Relaxed structures from a DFT study of an O vacancy near the interface of amorphous HfO2 on amorphous In2O3

They can include metastable forms and reference structures, such as a clean host or a free molecule. Learned potentials proposed many of the starting structures, and made any amorphous part.

A reaction's end (HHf40In52O157, charge +1), relaxed in r2SCAN:
250
Lattice="11 0 0 0 11 0 0 0 26.2338" pbc="T T T"
O 10.856 9.495 0.021
O 7.769 3.783 0.067
Hf 7.649 8.147 0.199
O 5.878 9.436 0.225
O 9.514 7.188 0.286
Hf 6.253 5.131 0.384
O 10.897 4.518 0.481
In 9.785 0.212 0.62
O 1.06 0.799 0.556
In 1.734 5.615 0.582
O 7.7 0.936 0.725
In 4.223 7.844 0.935
O 2.675 3.66 0.972
O 2.688 9.526 1.146
In 5.714 0.276 1.421
In 0.751 2.812 1.351
O 3.768 1.226 1.58
O 6.781 6.905 1.593
O 8.574 9.413 1.653
H 1.972 8.288 1.789
O 9.901 1.926 1.885
In 10.521 8.379 1.918
O 5.444 4.607 2.112
In 7.947 2.754 2.158
O 1.466 7.5 2.164
In 2.133 0.106 2.455
O 6.081 1.974 2.657
In 4.162 3.009 2.731
O 1.068 5.001 2.835
O 8.144 4.636 3.111
O 0.154 10.214 3.092
O 1.405 1.98 3.233
O 5.658 10.168 3.279
O 4.345 7.332 3.425
In 7.5 9.153 3.388
In 10.082 5.326 3.542
In 6.25 5.981 3.515
O 9.918 7.443 3.701
In 2.422 6.414 3.829
In 10.323 1.359 3.913
O 8.27 1.893 4.135
O 3.481 4.447 4.198
O 7.115 7.556 4.53
O 2.689 10.518 4.474
In 6.327 0.892 4.615
O 10.426 3.419 4.58
In 1.539 3.621 4.644
O 4.346 1.951 4.664
In 4.278 8.986 4.803
O 7.903 10.378 4.99
In 0.809 9.571 5.064
O 2.257 8.023 5.261
In 8.269 3.588 5.45
O 6.375 4.995 5.44
O 9.259 5.462 5.648
O 1.273 5.57 5.582
O 10.737 0.445 5.708
In 8.925 7.484 5.671
In 4.78 3.669 5.846
In 3.193 0.83 6.133
O 6.681 2.375 6.221
O 5.09 10.645 6.167
O 1.815 2.522 6.393
O 10.364 8.852 6.459
O 4.608 7.878 6.641
In 9.009 10.525 6.691
In 10.756 4.946 7.044
In 2.63 6.714 7.01
In 6.002 6.306 7.183
O 7.57 7.861 7.21
O 4.167 5.158 7.264
O 9.642 3.094 7.369
In 0.336 1.578 7.537
O 4.189 2.295 7.483
O 1.883 10.86 7.598
In 6 1.343 7.886
In 5.719 9.3 7.878
O 1.575 5.009 8.148
O 7.404 10.743 8.089
O 10.082 6.473 8.312
O 10.134 0.089 8.407
In 2.974 3.598 8.566
O 7.284 5.124 8.602
O 1.699 7.683 8.585
In 0.372 9.251 8.595
O 4.71 10.921 9.017
In 8.264 7.149 9.107
O 5.928 7.617 9.127
In 8.69 3.463 9.306
O 1.512 2.141 9.358
In 2.666 0.316 9.592
O 6.631 2.362 9.606
In 0.706 6.052 9.727
O 9.556 8.85 9.701
O 10.454 4.328 9.92
In 8.619 10.792 10.001
O 4.05 4.156 10.212
In 6.04 4.464 10.195
O 1.345 9.969 10.445
O 9.326 1.794 10.621
In 5.582 0.789 10.869
O 6.678 9.982 10.866
In 0.346 2.876 11.077
O 7.917 7.293 11.2
In 5.676 7.985 11.183
O 3.602 1.095 11.335
O 7.848 4.26 11.29
O 3.565 7.42 11.27
O 1.656 4.731 11.52
O 0.453 7.15 11.456
O 5.733 5.877 11.753
In 9.683 8.268 11.821
In 1.992 8.598 11.874
In 3.647 5.409 11.965
O 9.036 10.291 12.068
In 8.279 2.583 12.416
O 6.723 1.195 12.508
O 0.967 1.607 12.745
In 7.676 5.842 12.754
O 10.228 3.684 12.857
In 3.052 2.217 13.012
In 0.227 5.513 12.959
O 4.428 3.706 13.134
O 5.825 8.671 13.205
In 7.189 10.256 13.218
In 10.491 0.009 13.328
O 0.203 9.059 13.296
O 9.501 6.794 13.42
O 3.115 9.087 13.563
O 9.266 1.585 14.016
O 7.197 3.523 14.157
O 1.575 3.985 14.239
O 3.98 6.1 14.178
O 3.652 1.031 14.604
Hf 0.123 2.681 14.602
O 6.718 6.049 14.59
O 0.786 6.479 14.744
Hf 4.521 8.113 14.724
O 8.732 9.307 14.683
Hf 5.388 4.352 14.804
In 2.24 10.457 14.824
O 6.888 0.38 15.146
O 0.499 0.576 15.144
Hf 10.438 8.05 15.124
Hf 2.424 5.539 15.529
Hf 7.93 2.24 15.6
O 9.681 3.673 15.64
O 1.188 8.868 15.728
O 3.582 3.886 15.947
O 6.166 8.456 15.865
O 3.851 9.784 16.095
Hf 4.924 0.648 16.192
O 5.894 2.637 16.255
O 9.236 6.568 16.281
O 3.335 7.212 16.345
Hf 7.148 6.865 16.445
Hf 8.078 10.103 16.476
O 9.125 0.867 16.595
O 0.882 2.48 16.617
O 5.694 5.39 16.715
O 10.047 9.425 16.909
Hf 9.402 4.766 17.282
Hf 0.072 0.793 17.397
O 1.725 5.093 17.383
Hf 2.27 8.563 17.377
O 8.037 3.267 17.461
O 6.251 10.749 17.481
O 3.656 1.207 17.628
Hf 2.567 3.159 17.651
O 7.846 8.405 17.774
O 1.511 10.454 17.884
Hf 6.237 4.011 17.995
O 0.658 7.524 18.143
O 7.649 5.643 18.248
O 4.396 3.475 18.573
O 10.6 4.478 18.806
Hf 9.912 8.648 18.801
O 8.482 10.413 18.842
O 1.491 1.706 18.97
O 10.072 1.588 19.06
Hf 6.577 9.704 19.119
O 3.172 9.078 19.197
Hf 2.912 0.19 19.354
Hf 1.202 5.854 19.361
O 5.84 7.871 19.379
O 3.145 6.287 19.586
O 2.127 3.925 19.656
O 9.073 7.201 19.909
O 4.961 10.77 19.885
Hf 0.237 2.954 20.139
O 6.152 4.474 20.092
Hf 7.155 6.413 20.189
O 10.506 9.912 20.259
Hf 8.947 0.616 20.444
Hf 4.1 3.719 20.538
Hf 4.015 7.707 20.495
O 7.227 1.831 20.638
O 0.521 7.431 20.669
O 3.682 1.741 20.793
O 7.171 10.274 21.078
O 0.278 4.915 21.209
O 1.95 10.77 21.226
O 8.424 5.149 21.306
O 9.597 2.497 21.394
Hf 5.606 0.82 21.486
O 5.464 6.642 21.467
Hf 0.845 9.12 21.731
Hf 9.916 6.538 21.83
Hf 7.447 3.523 21.873
O 1.115 2.477 22.005
O 3.199 4.74 22.02
O 7.796 7.599 22
O 2.78 8.113 22.04
O 5.384 2.881 22.171
O 9.341 0.12 22.395
O 10.02 8.515 22.646
O 4.309 10.973 22.749
Hf 2.501 1.075 22.817
Hf 8.068 9.543 22.875
Hf 1.349 4.446 23.013
O 6.439 4.823 23.234
O 0.702 6.456 23.201
Hf 10.275 1.77 23.288
Hf 6.396 6.857 23.322
O 6.857 0.331 23.597
O 8.237 2.9 23.619
O 6.146 8.878 23.599
Hf 4.437 4.438 23.676
O 0.837 0.578 23.811
O 3.035 2.825 23.84
O 9.289 6.254 23.909
O 4.479 6.5 23.895
O 1.139 9.015 23.863
Hf 2.573 7.305 23.976
O 10.841 3.607 24.053
O 2.498 5.224 24.567
Hf 5.022 10.304 24.554
Hf 10.453 7.869 24.716
O 8.592 9.004 24.79
O 3.143 0.418 24.883
O 3.517 8.905 24.928
O 9.377 1.147 25.033
Hf 7.42 1.693 25.043
In 9.454 4.68 25.245
O 6.865 6.601 25.329
O 5.472 1.129 25.605
O 5.016 3.949 25.568
Hf 1.764 10.101 25.565
O 1.272 7.317 25.667
In 3.582 2.248 25.882

A reaction's end (HHf40In52O157, charge +1), relaxed in HSE06:
250
Lattice="11 0 0 0 11 0 0 0 26.2338" pbc="T T T"
O 10.9 9.502 0.011
O 7.721 3.794 0.067
Hf 7.661 8.179 0.228
O 5.981 9.534 0.184
O 9.567 7.227 0.297
O 10.804 4.443 0.436
Hf 6.23 5.183 0.365
In 1.599 5.523 0.433
H 4.225 6.593 0.366
O 1.03 0.836 0.583
In 9.795 0.185 0.657
O 7.709 0.961 0.751
O 2.604 3.685 0.942
O 2.772 9.727 1.081
In 5.685 0.31 1.41
In 0.711 2.831 1.445
In 3.717 7.956 1.351
O 3.748 1.312 1.607
O 6.811 6.888 1.569
O 8.646 9.406 1.666
O 1.734 7.129 1.95
In 10.755 8.26 1.852
O 9.88 1.878 1.97
In 7.934 2.74 2.148
O 5.432 4.658 2.12
In 2.107 0.137 2.467
O 6.07 1.99 2.662
In 4.184 3.058 2.737
O 0.935 4.737 2.894
O 0.282 10.026 3.035
O 8.157 4.615 3.089
O 1.327 1.915 3.308
O 4.269 7.444 3.343
O 5.654 10.207 3.276
In 7.515 9.251 3.355
In 6.407 5.954 3.472
In 10.06 5.263 3.588
O 10.138 7.362 3.681
In 2.316 6.337 3.811
In 10.258 1.418 4.002
O 8.216 1.948 4.169
O 3.432 4.467 4.186
O 7.242 7.574 4.409
O 2.684 10.52 4.508
In 6.296 0.93 4.623
O 4.327 2.007 4.677
In 1.518 3.571 4.674
O 10.385 3.394 4.766
In 4.236 9.014 4.803
In 0.802 9.524 5.024
O 7.894 10.426 4.986
O 2.25 7.973 5.224
O 6.351 5.037 5.421
In 8.243 3.586 5.528
O 1.257 5.539 5.59
In 8.967 7.481 5.615
O 10.725 0.393 5.694
O 9.219 5.461 5.662
In 4.76 3.716 5.848
In 3.188 0.847 6.145
O 6.639 2.418 6.243
O 5.08 10.696 6.163
O 1.791 2.489 6.411
O 10.363 8.838 6.426
O 4.633 7.931 6.599
In 9.001 10.484 6.69
In 10.736 4.919 7.032
In 2.6 6.702 6.984
O 4.155 5.215 7.238
In 5.997 6.345 7.175
O 7.597 7.844 7.157
O 9.63 3.091 7.437
O 4.175 2.341 7.485
In 0.326 1.557 7.552
O 1.888 10.88 7.629
In 5.984 1.373 7.894
In 5.715 9.342 7.858
O 1.552 4.99 8.146
O 7.398 10.764 8.067
O 10.068 6.423 8.315
O 10.128 0.071 8.391
O 1.667 7.669 8.539
In 2.955 3.604 8.589
O 7.265 5.139 8.606
In 0.402 9.275 8.608
O 4.711 10.948 9.005
In 8.272 7.164 9.067
O 5.941 7.667 9.088
O 1.505 2.145 9.375
In 8.698 3.48 9.351
In 2.678 0.339 9.606
O 6.616 2.369 9.613
In 0.684 6.049 9.712
O 9.576 8.852 9.681
O 10.447 4.34 9.987
In 8.62 10.786 9.999
O 4.054 4.201 10.186
In 6.042 4.468 10.188
O 1.395 9.957 10.432
O 9.316 1.79 10.625
O 6.691 9.992 10.824
In 5.602 0.787 10.865
In 0.355 2.885 11.1
O 7.932 7.297 11.158
In 5.686 7.995 11.153
O 3.633 1.119 11.323
O 7.83 4.246 11.309
O 3.581 7.433 11.273
O 0.466 7.156 11.434
O 1.667 4.742 11.532
O 5.741 5.895 11.72
In 9.695 8.264 11.798
In 2.001 8.59 11.871
In 3.656 5.422 11.953
O 9.045 10.274 12.061
In 8.28 2.575 12.43
O 6.749 1.165 12.496
O 0.987 1.611 12.742
In 7.676 5.869 12.719
O 10.237 3.683 12.867
In 0.23 5.512 12.949
In 3.074 2.205 13.012
O 4.417 3.716 13.12
O 5.824 8.69 13.17
In 7.203 10.245 13.222
O 0.2 9.06 13.282
In 10.484 10.998 13.341
O 9.505 6.792 13.381
O 3.108 9.109 13.547
O 9.278 1.577 14.013
O 7.185 3.473 14.161
O 1.569 3.993 14.25
O 3.986 6.105 14.163
O 3.66 1.029 14.603
Hf 0.13 2.679 14.598
O 6.743 6.012 14.562
O 0.79 6.483 14.721
Hf 4.512 8.119 14.701
O 8.741 9.309 14.675
Hf 5.399 4.342 14.793
In 2.25 10.462 14.826
O 6.901 0.37 15.149
O 0.514 0.575 15.131
Hf 10.447 8.048 15.111
Hf 2.429 5.535 15.513
Hf 7.939 2.227 15.608
O 9.68 3.648 15.649
O 1.19 8.879 15.718
O 6.163 8.426 15.823
O 3.597 3.894 15.939
O 3.857 9.785 16.08
Hf 4.935 0.643 16.193
O 5.902 2.623 16.265
O 9.235 6.549 16.264
O 3.327 7.225 16.314
Hf 7.154 6.854 16.423
Hf 8.092 10.094 16.476
O 9.143 0.852 16.597
O 0.897 2.475 16.61
O 5.713 5.377 16.688
O 10.041 9.385 16.903
Hf 9.398 4.756 17.279
Hf 0.087 0.804 17.402
O 1.74 5.088 17.369
Hf 2.27 8.567 17.367
O 8.036 3.26 17.464
O 6.261 10.735 17.474
O 3.665 1.201 17.625
Hf 2.578 3.161 17.643
O 7.83 8.399 17.756
O 1.513 10.454 17.886
Hf 6.239 4.008 17.987
O 0.665 7.52 18.126
O 7.644 5.638 18.237
O 4.403 3.471 18.573
O 10.61 4.473 18.788
Hf 9.917 8.637 18.806
O 8.494 10.396 18.844
O 1.505 1.71 18.96
O 10.087 1.581 19.067
Hf 6.588 9.701 19.117
O 3.188 9.087 19.176
Hf 1.207 5.851 19.343
Hf 2.923 0.19 19.356
O 5.848 7.875 19.389
O 2.138 3.927 19.645
O 3.138 6.31 19.562
O 9.049 7.208 19.908
O 4.978 10.768 19.892
Hf 0.248 2.952 20.14
O 6.154 4.466 20.087
Hf 7.149 6.406 20.197
O 10.512 9.915 20.251
Hf 8.963 0.606 20.455
Hf 4.111 3.711 20.536
Hf 4.018 7.712 20.482
O 0.494 7.434 20.634
O 7.248 1.832 20.671
O 3.695 1.733 20.8
O 7.192 10.279 21.076
O 0.281 4.909 21.187
O 1.956 10.771 21.226
O 8.422 5.142 21.305
O 9.622 2.473 21.408
Hf 5.625 0.808 21.498
O 5.458 6.642 21.459
Hf 0.842 9.115 21.715
Hf 9.914 6.538 21.825
Hf 7.444 3.526 21.894
O 1.134 2.473 21.993
O 3.21 4.743 22.006
O 7.79 7.584 22.016
O 2.771 8.126 22.012
O 5.392 2.885 22.169
O 9.361 0.109 22.404
O 10.014 8.504 22.629
Hf 2.541 1.092 22.803
O 4.332 10.988 22.765
Hf 8.07 9.54 22.885
Hf 1.355 4.452 22.982
O 0.726 6.468 23.147
O 6.433 4.834 23.241
Hf 10.296 1.753 23.303
Hf 6.371 6.878 23.329
O 6.876 0.334 23.613
O 6.137 8.896 23.58
O 8.255 2.923 23.654
Hf 4.43 4.449 23.673
O 0.878 0.589 23.83
O 3.033 2.85 23.828
O 1.123 9.033 23.836
O 9.333 6.231 23.911
O 4.461 6.508 23.881
O 10.856 3.602 24.017
Hf 2.567 7.338 23.956
O 2.482 5.237 24.554
Hf 5.027 10.294 24.602
Hf 10.454 7.87 24.707
O 8.602 8.99 24.784
O 3.171 0.476 24.874
O 3.476 8.943 24.917
O 9.396 1.14 25.058
Hf 7.433 1.679 25.065
In 9.396 4.603 25.17
O 6.888 6.628 25.318
Hf 1.748 10.185 25.502
O 5.473 1.174 25.617
O 4.967 3.996 25.578
O 1.266 7.298 25.616
In 3.567 2.288 25.889

A reaction's end (HHf40In52O157, charge +1), relaxed in HSE06:
250
Lattice="11 0 0 0 11 0 0 0 26.2338" pbc="T T T"
O 10.887 9.498 0.008
O 6.033 9.603 0.122
Hf 7.619 8.217 0.219
O 9.514 7.23 0.305
O 10.883 4.46 0.42
In 9.791 0.178 0.592
O 1.008 0.836 0.557
Hf 6.589 5.141 0.551
In 1.654 5.584 0.554
O 7.708 0.945 0.717
O 2.655 3.657 1.004
O 2.684 9.686 1.078
In 3.554 7.802 1.199
In 5.678 0.339 1.372
In 0.717 2.814 1.403
O 3.716 1.23 1.581
O 6.714 7 1.625
O 8.636 9.424 1.648
H 4.36 5.383 1.752
O 9.891 1.843 1.925
In 10.64 8.307 1.886
In 7.947 2.653 2.066
O 5.115 4.867 2.104
O 1.483 7.275 2.108
In 2.059 0.096 2.448
O 7.968 4.73 2.384
O 5.983 2.16 2.513
In 4.02 2.981 2.747
O 0.833 4.793 2.88
O 0.147 10.142 3.134
O 5.708 10.31 3.239
O 1.347 1.928 3.274
In 9.833 5.231 3.354
In 7.538 9.306 3.359
In 6.021 6.261 3.547
O 4.184 7.415 3.497
O 9.86 7.316 3.62
In 10.221 1.292 3.926
In 2.169 6.396 3.865
O 8.143 1.983 4.082
O 3.325 4.451 4.178
O 10.248 3.361 4.545
O 7.095 7.719 4.49
O 2.657 10.532 4.499
In 6.271 0.968 4.569
In 1.372 3.603 4.639
O 4.336 2.004 4.655
In 4.18 9.028 4.878
O 7.943 10.52 4.957
In 0.782 9.599 5.108
O 6.234 5.125 5.327
O 2.176 8.016 5.317
In 8.334 3.455 5.629
O 9.145 5.397 5.576
O 1.194 5.554 5.618
In 8.894 7.441 5.573
O 10.675 0.444 5.728
In 4.705 3.759 5.797
In 3.161 0.883 6.115
O 5.063 10.697 6.136
O 6.62 2.454 6.218
O 1.734 2.507 6.359
O 10.299 8.814 6.407
O 4.586 7.934 6.671
In 8.974 10.457 6.708
In 10.7 4.997 7.043
In 2.584 6.715 7.03
In 5.978 6.338 7.174
O 7.584 7.82 7.164
O 4.135 5.213 7.258
O 4.149 2.359 7.438
O 9.636 3.114 7.407
In 0.33 1.551 7.561
O 1.876 10.877 7.583
In 5.957 1.374 7.841
In 5.708 9.339 7.876
O 7.378 10.768 8.065
O 1.538 5 8.153
O 10.125 0.061 8.403
O 10.04 6.428 8.361
In 2.953 3.618 8.583
O 7.252 5.132 8.597
O 1.631 7.661 8.58
In 0.364 9.254 8.644
O 4.705 10.953 8.956
In 8.238 7.172 9.093
O 5.951 7.662 9.109
O 1.52 2.135 9.359
In 8.69 3.476 9.363
In 2.676 0.32 9.573
O 6.606 2.379 9.557
O 9.544 8.856 9.709
In 0.686 6.023 9.757
O 10.469 4.285 9.955
In 8.629 10.791 10.03
O 4.044 4.168 10.208
In 6.029 4.468 10.186
O 1.405 9.947 10.415
O 9.292 1.788 10.615
In 5.628 0.806 10.797
O 6.673 9.996 10.816
In 0.39 2.879 11.125
O 7.922 7.29 11.188
In 5.664 7.981 11.165
O 3.667 1.067 11.277
O 7.821 4.242 11.302
O 3.563 7.427 11.272
O 1.655 4.789 11.524
O 0.439 7.168 11.452
O 5.733 5.886 11.724
In 9.675 8.264 11.838
In 1.982 8.595 11.879
In 3.65 5.422 11.975
O 8.998 10.269 12.102
In 8.295 2.576 12.432
O 6.717 1.207 12.469
In 7.673 5.854 12.737
O 1.124 1.748 12.773
O 10.234 3.692 12.86
In 3.177 2.154 12.961
In 0.239 5.523 12.993
O 4.431 3.723 13.132
O 5.816 8.681 13.168
In 7.113 10.279 13.183
O 0.195 9.026 13.318
O 9.5 6.774 13.417
O 3.119 9.091 13.544
In 10.207 10.797 13.706
O 9.291 1.608 14.022
O 7.207 3.461 14.176
O 4 6.111 14.181
O 1.525 4.107 14.292
O 3.714 1.005 14.589
Hf 0.188 2.68 14.557
O 6.745 5.996 14.581
Hf 4.522 8.122 14.726
O 8.8 9.369 14.667
Hf 5.418 4.329 14.815
O 0.821 6.517 14.768
In 2.267 10.468 14.79
O 6.923 0.358 15.141
O 0.54 0.582 15.135
Hf 10.485 7.999 15.17
Hf 2.459 5.541 15.543
Hf 7.973 2.226 15.629
O 9.712 3.616 15.673
O 1.209 8.915 15.737
O 6.218 8.428 15.8
O 3.621 3.887 15.945
O 3.875 9.787 16.077
Hf 4.958 0.642 16.204
O 5.93 2.617 16.28
O 9.233 6.517 16.277
O 3.361 7.243 16.337
Hf 7.163 6.835 16.453
Hf 8.093 10.073 16.506
O 9.188 0.811 16.575
O 0.975 2.484 16.586
O 5.729 5.358 16.715
O 10.026 9.286 16.896
Hf 9.421 4.731 17.296
Hf 0.146 0.847 17.404
O 1.804 5.095 17.406
Hf 2.3 8.593 17.377
O 8.063 3.234 17.492
O 6.284 10.731 17.482
O 3.695 1.191 17.637
Hf 2.63 3.168 17.672
O 7.814 8.377 17.772
O 1.515 10.464 17.92
Hf 6.269 3.995 18.018
O 0.706 7.518 18.125
O 7.668 5.619 18.263
O 4.447 3.449 18.616
O 10.659 4.471 18.786
Hf 9.963 8.625 18.829
O 8.527 10.383 18.816
O 10.129 1.591 19.04
O 1.551 1.731 18.959
Hf 6.61 9.689 19.13
O 3.212 9.096 19.192
Hf 2.962 0.194 19.389
Hf 1.256 5.856 19.359
O 5.863 7.869 19.405
O 3.175 6.326 19.604
O 2.192 3.938 19.678
O 9.067 7.219 19.921
O 5.012 10.755 19.915
Hf 0.3 2.959 20.142
O 6.181 4.472 20.12
Hf 7.171 6.414 20.23
O 10.538 9.923 20.259
Hf 9.014 0.594 20.43
Hf 4.048 7.731 20.52
O 7.294 1.812 20.639
Hf 4.16 3.694 20.596
O 0.51 7.453 20.631
O 3.718 1.72 20.83
O 7.243 10.25 21.062
O 0.327 4.914 21.187
O 1.974 10.777 21.237
O 8.467 5.136 21.3
O 9.697 2.44 21.371
Hf 5.689 0.787 21.536
O 5.496 6.678 21.502
Hf 0.868 9.123 21.742
Hf 9.951 6.533 21.831
Hf 7.46 3.516 21.857
O 1.205 2.492 21.998
O 7.824 7.566 22.038
O 2.784 8.128 22.041
O 3.296 4.738 22.068
O 5.457 2.826 22.172
O 9.387 0.096 22.388
O 10.038 8.5 22.644
O 4.337 10.953 22.747
Hf 2.586 1.099 22.816
Hf 8.097 9.532 22.875
Hf 1.421 4.46 22.986
O 0.766 6.45 23.144
O 6.446 4.821 23.22
Hf 10.327 1.742 23.269
Hf 6.419 6.854 23.371
O 6.864 0.341 23.537
O 8.31 2.864 23.553
O 6.175 8.873 23.608
O 0.906 0.58 23.808
Hf 4.477 4.485 23.819
O 3.12 2.854 23.883
O 9.358 6.232 23.905
O 4.506 6.539 23.941
O 1.132 9.018 23.858
O 10.917 3.578 24.002
Hf 2.581 7.331 23.988
O 2.525 5.237 24.581
Hf 5.039 10.292 24.584
Hf 10.45 7.876 24.736
O 8.6 8.997 24.789
O 3.191 0.475 24.881
O 3.49 8.949 24.92
O 9.401 1.116 25.009
Hf 7.46 1.704 25.012
In 9.502 4.596 25.132
O 6.962 6.526 25.391
Hf 1.756 10.193 25.505
O 5.498 1.21 25.569
O 1.245 7.284 25.632
O 5.138 4.102 25.717
In 3.639 2.296 25.908
O 7.856 3.659 26.109
